Relaxed surfaces of AsBe2N3 (Imm2)

Miller indices refer to the conventional cell with roughly a = 3.0 Å, b = 8.7 Å, c = 4.1 Å. A slab's termination, or an adsorbate's site, needn't be the most stable one. Unless it was free, the lattice is the bulk crystal's, which may come from another functional.

A (010) slab (4 As, 8 Be and 12 N atoms), relaxed in r2SCAN:
24
Lattice="2.9059 0 0 0 4.0714 0 0 0 29.9496" pbc="T T F"
N 1.453 0.946 7.017
Be 0 0.214 7.161
As 1.453 1.987 8.417
N 0 3.109 8.41
N 1.453 1.056 9.935
Be 0 0.094 9.983
Be 1.453 2.121 11.284
N 0 3.09 11.323
N 1.453 1.116 12.803
As 0 4.057 12.801
Be 1.453 2.12 14.313
N 0 3.088 14.276
Be 0 0.084 15.636
N 1.453 1.053 15.673
As 1.453 2.021 17.148
N 0 3.152 17.147
N 1.453 1.054 18.627
Be 0 0.085 18.665
Be 1.453 2.13 19.967
N 0 3.092 20.015
N 1.453 1.074 21.54
As 0 4.022 21.532
Be 1.453 2.25 22.789
N 0 2.981 22.933

A (112) slab (14 As, 28 Be and 42 N atoms), relaxed in r2SCAN with the first 32 atoms held:
84
Lattice="5.0161 0 0 1.6554 12.5261 0 0 0 25.3422" pbc="T T F"
N 4.168 3.839 10.705
Be 4.95 5.4 10.738
N 2.487 10.102 10.705
Be 3.27 11.663 10.738
N 1.711 2.476 11.261
Be 2.556 4.004 11.308
N 5.047 8.739 11.261
Be 5.892 10.267 11.308
As 5.055 2.738 11.761
As 3.375 9.001 11.761
N 4.175 1.123 11.852
N 2.495 7.386 11.852
N 5.009 6.087 12.343
N 3.329 12.35 12.343
Be 2.456 1.385 12.376
Be 5.792 7.648 12.376
N 2.553 4.724 12.899
Be 3.398 6.252 12.945
N 5.889 10.987 12.899
Be 1.718 12.515 12.945
As 0.881 4.986 13.399
As 4.216 11.249 13.399
N 5.017 3.371 13.49
N 3.336 9.634 13.49
N 2.515 2.073 13.98
Be 3.298 3.634 14.013
N 5.851 8.336 13.98
Be 1.617 9.897 14.013
N 5.075 0.709 14.536
N 3.394 6.972 14.536
Be 0.904 2.237 14.583
Be 4.24 8.5 14.583
N 2.897 2.211 5.19
N 2.904 1.828 6.214
N 5.726 5.597 7.466
N 4.144 11.891 7.499
Be 2.942 0.817 7.739
Be 1.158 6.994 7.861
N 1.701 10.519 8.012
N 3.281 4.243 8.058
Be 4.257 5.526 8.194
Be 2.662 11.775 8.19
As 1.536 4.279 8.381
As 5.029 10.612 8.355
N 4.162 9.127 8.586
Be 2.515 9.354 8.939
N 3.312 1.606 9.098
N 1.638 7.843 9.075
Be 3.825 3.216 9.173
N 0.848 0.286 9.576
N 4.173 6.48 9.614
Be 4.98 8.088 9.629
Be 1.784 1.628 9.842
As 4.189 0.412 10.145
As 2.494 6.676 10.128
N 4.975 11.403 10.238
N 1.615 5.109 10.258
As 3.406 0.991 15.035
As 1.724 7.223 15.007
N 0.839 5.619 15.121
N 4.17 11.886 15.14
N 3.373 4.314 15.61
Be 4.139 5.843 15.634
Be 2.462 12.087 15.593
N 1.682 10.566 15.655
N 0.903 2.946 16.173
Be 1.763 4.457 16.244
N 4.233 9.18 16.195
Be 5.084 10.68 16.248
N 3.347 1.629 16.791
As 4.27 3.352 16.836
N 1.654 7.831 16.788
As 2.555 9.472 16.779
Be 1.646 1.746 16.979
Be 4.95 7.918 16.989
N 4.159 6.536 17.321
N 0.82 0.377 17.383
Be 2.536 6.513 17.545
Be 4.211 0.376 17.553
N 1.661 5.201 17.797
N 5.034 11.563 17.772
As 3.4 11.625 18.33
N 2.651 10.029 18.446
As 5.064 5.357 18.485

A (101) slab (5 As, 10 Be and 15 N atoms), relaxed in r2SCAN with the first 10 atoms held:
30
Lattice="5.0021 0 0 -2.501 4.3481 0 0 0 23.961" pbc="T T F"
Be -0.809 1.513 9.925
Be 1.692 2.835 9.925
N 1.687 0 11.707
N 4.137 1.476 11.67
N 1.636 2.872 11.67
As 4.924 0 12.232
Be 2.505 1.513 12.291
Be 0.004 2.835 12.291
N 2.449 1.476 14.036
N -0.052 2.872 14.036
N 0.106 0 7.074
N 2.532 1.478 7.084
N 0.031 2.87 7.084
Be 0.879 1.457 7.303
Be -1.622 2.891 7.303
As 3.405 0 7.457
N 3.394 0 9.385
N 0.824 1.488 9.369
N 3.325 2.86 9.369
As 1.655 0 9.833
N 4.997 0 14.089
As 3.221 0 14.592
Be 0.825 1.483 14.635
Be 3.326 2.865 14.635
N 3.383 0 16.431
N 0.818 1.474 16.459
N 3.319 2.874 16.459
Be -0.803 1.504 16.636
Be 1.698 2.844 16.636
As 1.614 0 17.288

A (100) slab (8 As, 16 Be and 24 N atoms), relaxed in r2SCAN:
48
Lattice="4.0714 0 0 0 8.6962 0 0 0 24.0506" pbc="T T F"
N 3.141 1.5 6.883
N 3.141 7.196 6.883
As 3.921 0 7.029
N 3.236 4.348 6.977
Be 3.974 2.903 7.194
Be 3.974 5.793 7.194
As 2.072 4.348 8.257
N 1.143 0 8.397
Be 2.085 1.497 8.432
N 1.092 2.857 8.366
N 1.092 5.839 8.366
Be 2.085 7.199 8.432
N 3.102 1.477 9.844
Be 0.092 2.858 9.849
N 3.152 4.348 9.835
Be 0.092 5.838 9.849
N 3.102 7.22 9.844
As 4.071 0 9.876
N 1.129 0 11.312
Be 2.13 1.514 11.312
N 1.066 2.871 11.293
As 2.04 4.348 11.263
N 1.066 5.825 11.293
Be 2.13 7.182 11.312
Be 0.095 2.834 12.739
N 3.165 4.348 12.738
Be 0.095 5.862 12.739
As 0.004 0 12.788
N 3.102 1.477 12.757
N 3.102 7.22 12.757
N 1.116 0 14.216
Be 2.128 1.49 14.201
N 1.066 2.872 14.206
As 2.035 4.348 14.174
N 1.066 5.825 14.206
Be 2.128 7.206 14.201
Be 0.05 2.851 15.618
Be 0.05 5.845 15.618
N 3.128 1.491 15.685
N 3.178 4.348 15.654
N 3.128 7.205 15.685
As 0.036 0 15.793
Be 1.938 1.445 16.857
Be 1.938 7.251 16.857
As 1.886 4.348 17.021
N 1.2 0 17.074
N 1.106 2.848 17.168
N 1.106 5.848 17.168
